Relaxed structures from a DFT study of Ge in place of Al at the 180° domain wall on (21-30) in wurtzite AlN

They can include metastable forms and reference structures, such as a clean host or a free molecule. Learned potentials proposed many of the starting structures, and made any amorphous part.

The defect with the wall at one place (Al107GeN108, charge +1), relaxed in r2SCAN+rVV10:
216
Lattice="9.9454 0 0 0 8.2116 0 -0.0002 2.931 27.5021" pbc="T T T"
N 2.646 0.24 0.376
N 7.619 0.24 0.376
Al 4.561 0.251 0.38
Al 9.534 0.251 0.38
N 0.159 1.983 0.716
Al 2.075 1.97 0.717
N 5.132 1.983 0.716
Al 7.047 1.971 0.717
N 2.643 5.526 1.399
Al 4.563 5.529 1.404
N 7.616 5.526 1.399
Al 9.536 5.528 1.404
N 0.174 7.278 1.713
Al 2.06 7.272 1.701
N 5.146 7.278 1.713
Al 7.033 7.272 1.701
N 2.658 2.589 2.391
Al 4.548 2.587 2.383
N 7.63 2.589 2.392
Al 9.521 2.587 2.383
N 0.172 4.341 2.732
Al 2.064 4.345 2.72
N 5.145 4.341 2.731
Al 7.036 4.345 2.72
N 2.654 7.866 3.404
Al 4.55 7.868 3.403
N 7.627 7.866 3.404
Al 9.523 7.867 3.403
N 0.168 1.414 3.745
Al 2.066 1.412 3.739
N 5.141 1.414 3.745
Al 7.038 1.412 3.74
N 2.655 4.93 4.423
Al 4.551 4.93 4.418
N 7.627 4.93 4.423
Al 9.524 4.93 4.418
Al 2.067 6.691 4.75
N 0.168 6.69 4.759
N 5.141 6.69 4.759
Al 7.04 6.691 4.75
N 2.654 1.999 5.439
Al 4.552 1.999 5.43
N 7.627 1.999 5.44
Al 9.524 1.998 5.43
N 0.168 3.757 5.78
Al 2.066 3.758 5.768
N 5.141 3.758 5.779
Al 7.038 3.758 5.768
Al 4.551 7.277 6.444
Al 9.524 7.277 6.443
N 2.654 7.277 6.454
N 7.627 7.277 6.455
N 0.167 0.825 6.795
Al 2.066 0.824 6.782
N 5.14 0.825 6.794
Al 7.037 0.824 6.782
N 2.652 4.345 7.472
Al 4.55 4.345 7.46
N 7.627 4.345 7.473
Al 9.524 4.345 7.46
N 0.167 6.105 7.811
Al 2.065 6.104 7.797
N 5.139 6.104 7.81
Al 7.036 6.104 7.797
N 2.652 1.411 8.487
Al 4.55 1.411 8.475
N 7.624 1.411 8.489
Al 9.52 1.411 8.474
N 0.167 3.169 8.832
Al 2.066 3.17 8.811
N 5.137 3.171 8.827
Al 7.033 3.17 8.809
N 2.649 6.691 9.503
Al 4.548 6.692 9.491
N 7.625 6.691 9.505
Al 9.521 6.694 9.487
Al 7.031 8.448 9.827
N 0.165 8.457 9.848
Al 2.066 8.45 9.829
N 5.136 8.451 9.844
N 2.647 3.757 10.519
Al 4.547 3.76 10.505
N 7.623 3.758 10.521
Al 9.511 3.775 10.49
Al 2.064 5.519 10.845
Al 7.027 5.519 10.845
N 0.163 5.517 10.857
N 5.133 5.517 10.856
N 2.645 9.037 11.536
Al 4.547 9.032 11.528
N 7.623 9.038 11.538
Al 9.513 9.012 11.526
Al 7.016 2.577 11.837
N 0.161 2.592 11.891
Al 2.092 2.585 11.863
N 5.133 2.587 11.876
N 2.644 6.101 12.55
Al 4.546 6.104 12.54
N 7.622 6.099 12.549
Al 9.511 6.115 12.523
N 0.163 7.858 12.893
Al 2.065 7.86 12.883
N 5.132 7.86 12.889
Al 7.024 7.86 12.881
N 2.651 3.174 13.562
Al 4.543 3.169 13.567
N 7.637 3.174 13.563
Ge 9.512 3.17 13.566
N 0.166 4.909 13.899
Al 2.09 4.93 13.907
N 5.138 4.922 13.901
Al 7.016 4.955 13.912
N 2.655 8.45 14.579
Al 4.544 8.45 14.589
N 7.63 8.45 14.576
Al 9.508 8.435 14.584
N 0.156 2.002 14.876
Al 2.113 1.988 14.896
N 5.124 1.992 14.891
Al 7.028 1.969 14.906
N 2.639 5.529 15.575
Al 4.558 5.544 15.582
N 7.622 5.532 15.572
Al 9.527 5.554 15.602
N 0.166 7.281 15.906
Al 2.083 7.265 15.92
N 5.131 7.275 15.913
Al 7.042 7.264 15.92
Al 0.267 2.609 16.7
N 2.17 2.582 16.662
Al 5.23 2.6 16.684
N 7.149 2.585 16.661
Al 2.747 4.316 17.02
N 4.66 4.33 17.004
Al 7.713 4.316 17.02
N 9.633 4.332 17.003
Al 0.262 7.874 17.708
N 2.178 7.87 17.686
Al 5.229 7.874 17.706
N 7.151 7.871 17.684
Al 2.762 9.614 18.007
N 4.647 9.624 18
Al 7.731 9.616 18.004
N 9.62 9.624 17.993
Al 0.273 4.936 18.691
N 2.161 4.933 18.678
Al 5.244 4.934 18.687
N 7.135 4.935 18.678
Al 2.757 6.69 19.025
N 4.648 6.686 19.019
Al 7.728 6.692 19.024
N 9.62 6.688 19.016
Al 0.269 10.212 19.709
N 2.165 10.21 19.69
Al 5.243 10.213 19.708
N 7.14 10.21 19.689
Al 2.755 3.756 20.044
N 4.652 3.759 20.031
Al 7.726 3.757 20.043
N 9.624 3.759 20.029
Al 0.268 7.275 20.724
N 2.164 7.274 20.71
Al 5.241 7.275 20.724
N 7.137 7.275 20.71
N 4.651 9.036 21.047
N 9.623 9.035 21.045
Al 2.752 9.035 21.056
Al 7.724 9.036 21.055
Al 0.266 4.343 21.735
N 2.163 4.343 21.725
Al 5.239 4.343 21.735
N 7.136 4.344 21.725
Al 2.752 6.102 22.073
N 4.65 6.102 22.065
Al 7.725 6.103 22.072
N 9.623 6.101 22.064
N 2.164 9.622 22.742
N 7.137 9.622 22.742
Al 0.265 9.621 22.751
Al 5.238 9.622 22.752
Al 2.754 3.17 23.084
N 4.65 3.171 23.08
Al 7.726 3.17 23.084
N 9.623 3.17 23.079
Al 0.267 6.688 23.764
N 2.164 6.686 23.759
Al 5.239 6.689 23.764
N 7.137 6.686 23.759
Al 2.754 8.444 24.099
N 4.651 8.447 24.099
Al 7.727 8.444 24.099
N 9.624 8.446 24.098
Al 0.269 3.755 24.782
N 2.16 3.759 24.772
Al 5.242 3.755 24.782
N 7.133 3.759 24.772
Al 2.757 5.513 25.12
N 4.647 5.511 25.112
Al 7.73 5.513 25.12
N 9.62 5.511 25.112
Al 0.272 9.04 25.801
N 2.159 9.034 25.79
Al 5.245 9.04 25.801
N 7.131 9.034 25.79
Al 2.742 10.783 26.098
N 4.662 10.786 26.104
Al 7.714 10.783 26.098
N 9.634 10.785 26.104
Al 0.258 6.13 26.785
N 2.173 6.117 26.787
Al 5.231 6.13 26.786
N 7.146 6.117 26.788
Al 2.744 7.849 27.122
Al 7.717 7.849 27.122
N 4.659 7.86 27.127
N 9.632 7.86 27.127

The defect with the wall at one place (Al107GeN108, charge +1), relaxed in r2SCAN+rVV10:
216
Lattice="9.9454 0 0 0 8.2116 0 -0.0002 2.931 27.5021" pbc="T T T"
N 2.647 0.24 0.376
N 7.62 0.24 0.376
Al 4.562 0.251 0.38
Al 9.534 0.251 0.38
N 0.16 1.983 0.716
Al 2.075 1.97 0.716
N 5.133 1.983 0.716
Al 7.048 1.97 0.717
N 2.644 5.526 1.399
Al 4.564 5.529 1.404
N 7.617 5.526 1.399
Al 9.537 5.529 1.404
N 0.174 7.278 1.713
Al 2.061 7.272 1.701
N 5.147 7.278 1.713
Al 7.033 7.272 1.701
N 2.658 2.589 2.391
Al 4.548 2.588 2.382
N 7.631 2.589 2.391
Al 9.521 2.587 2.382
N 0.172 4.341 2.732
Al 2.064 4.345 2.72
N 5.145 4.341 2.732
Al 7.036 4.345 2.72
N 2.654 7.865 3.404
Al 4.55 7.868 3.403
N 7.626 7.866 3.404
Al 9.523 7.867 3.403
N 0.168 1.414 3.745
Al 2.066 1.412 3.739
N 5.14 1.414 3.745
Al 7.038 1.412 3.739
N 2.654 4.93 4.423
Al 4.551 4.93 4.419
N 7.627 4.93 4.424
Al 9.523 4.93 4.419
N 0.168 6.69 4.76
Al 2.067 6.69 4.75
N 5.14 6.69 4.759
Al 7.039 6.691 4.75
N 2.654 1.999 5.439
Al 4.551 1.999 5.43
N 7.626 1.999 5.44
Al 9.524 1.998 5.43
N 0.167 3.757 5.781
Al 2.065 3.758 5.768
N 5.14 3.758 5.779
Al 7.037 3.758 5.769
Al 4.55 7.277 6.444
Al 9.523 7.277 6.444
N 2.653 7.277 6.454
N 7.626 7.277 6.455
N 0.166 0.825 6.795
Al 2.064 0.824 6.782
N 5.139 0.825 6.794
Al 7.036 0.825 6.782
N 2.651 4.344 7.473
Al 4.549 4.345 7.461
N 7.626 4.344 7.474
Al 9.522 4.345 7.46
N 0.165 6.104 7.811
Al 2.064 6.104 7.797
N 5.137 6.104 7.81
Al 7.035 6.104 7.798
N 2.65 1.412 8.486
Al 4.548 1.412 8.475
N 7.623 1.412 8.488
Al 9.519 1.411 8.473
N 0.165 3.169 8.834
Al 2.064 3.17 8.812
N 5.135 3.171 8.828
Al 7.031 3.17 8.81
N 2.647 6.691 9.504
Al 4.546 6.691 9.491
N 7.623 6.691 9.505
Al 9.52 6.694 9.488
Al 7.029 8.448 9.826
N 0.163 8.457 9.846
Al 2.063 8.45 9.827
N 5.134 8.451 9.842
N 2.644 3.757 10.52
Al 4.545 3.761 10.507
N 7.621 3.758 10.522
Al 9.509 3.776 10.491
Al 2.062 5.519 10.847
Al 7.025 5.52 10.846
N 0.161 5.518 10.859
N 5.131 5.518 10.858
N 2.643 9.038 11.533
Al 4.544 9.032 11.525
N 7.621 9.038 11.535
Al 9.509 9.012 11.523
Al 7.015 2.576 11.841
N 0.159 2.591 11.892
Al 2.091 2.584 11.865
N 5.131 2.585 11.877
Al 4.544 6.104 12.544
Al 9.509 6.115 12.527
N 2.642 6.103 12.552
N 7.62 6.103 12.552
N 0.161 7.861 12.89
Al 2.063 7.865 12.882
N 5.13 7.864 12.887
Al 7.021 7.866 12.881
N 2.644 3.168 13.564
Al 4.542 3.17 13.563
N 7.631 3.169 13.564
Ge 9.509 3.172 13.563
N 0.159 4.912 13.902
Al 2.09 4.929 13.902
N 5.131 4.925 13.904
Al 7.014 4.954 13.906
Al 4.544 8.445 14.585
Al 9.507 8.428 14.58
N 2.65 8.455 14.576
N 7.625 8.455 14.575
N 0.164 2.007 14.9
Al 2.088 1.995 14.926
N 5.137 1.997 14.914
Al 7.014 1.979 14.948
N 2.654 5.515 15.592
Al 4.543 5.523 15.613
N 7.63 5.515 15.591
Al 9.507 5.532 15.637
N 0.16 7.272 15.9
Al 2.084 7.267 15.91
N 5.125 7.269 15.907
Al 7.041 7.266 15.91
N 2.638 2.596 16.59
Al 4.556 2.613 16.6
N 7.623 2.602 16.586
Al 9.528 2.624 16.619
N 0.164 4.346 16.928
Al 2.08 4.332 16.937
N 5.129 4.342 16.93
Al 7.04 4.332 16.936
Al 0.265 7.874 17.699
N 2.176 7.862 17.679
Al 5.231 7.876 17.698
N 7.148 7.864 17.677
Al 2.748 9.591 18.037
N 4.662 9.609 18.019
Al 7.718 9.591 18.035
N 9.638 9.608 18.013
Al 0.263 4.944 18.726
N 2.18 4.938 18.702
Al 5.23 4.942 18.723
N 7.152 4.938 18.7
Al 2.763 6.684 19.021
N 4.648 6.691 19.017
Al 7.733 6.684 19.019
N 9.621 6.691 19.014
Al 0.275 10.211 19.702
N 2.164 10.212 19.695
Al 5.247 10.212 19.701
N 7.138 10.213 19.693
Al 2.76 3.757 20.039
N 4.65 3.753 20.034
Al 7.731 3.758 20.037
N 9.623 3.752 20.032
Al 0.272 7.28 20.723
N 2.168 7.278 20.707
Al 5.244 7.28 20.723
N 7.141 7.278 20.706
N 4.654 9.038 21.049
N 9.626 9.038 21.047
Al 2.757 9.035 21.06
Al 7.728 9.035 21.059
Al 0.27 4.341 21.737
N 2.166 4.341 21.725
Al 5.243 4.342 21.738
N 7.14 4.342 21.724
Al 2.754 6.102 22.069
N 4.653 6.101 22.062
Al 7.727 6.102 22.069
N 9.626 6.101 22.061
N 2.166 9.622 22.744
N 7.139 9.622 22.744
Al 0.268 9.622 22.752
Al 5.24 9.622 22.752
Al 2.756 3.171 23.084
N 4.652 3.17 23.081
Al 7.729 3.171 23.084
N 9.625 3.17 23.08
Al 0.269 6.688 23.762
N 2.166 6.686 23.757
Al 5.242 6.689 23.762
N 7.139 6.686 23.756
Al 2.757 8.444 24.099
N 4.653 8.446 24.099
Al 7.729 8.444 24.099
N 9.626 8.446 24.098
Al 0.271 3.755 24.783
N 2.162 3.759 24.772
Al 5.244 3.755 24.783
N 7.135 3.759 24.772
Al 2.759 5.513 25.119
N 4.649 5.511 25.111
Al 7.731 5.513 25.119
N 9.622 5.511 25.111
Al 0.274 9.04 25.801
N 2.16 9.033 25.79
Al 5.246 9.04 25.801
N 7.133 9.033 25.79
Al 2.743 10.783 26.099
N 4.663 10.785 26.105
Al 7.716 10.783 26.098
N 9.636 10.785 26.104
Al 0.259 6.13 26.785
N 2.174 6.117 26.787
Al 5.232 6.13 26.785
N 7.147 6.117 26.787
Al 2.745 7.849 27.122
Al 7.718 7.849 27.122
N 4.66 7.86 27.127
N 9.633 7.86 27.127
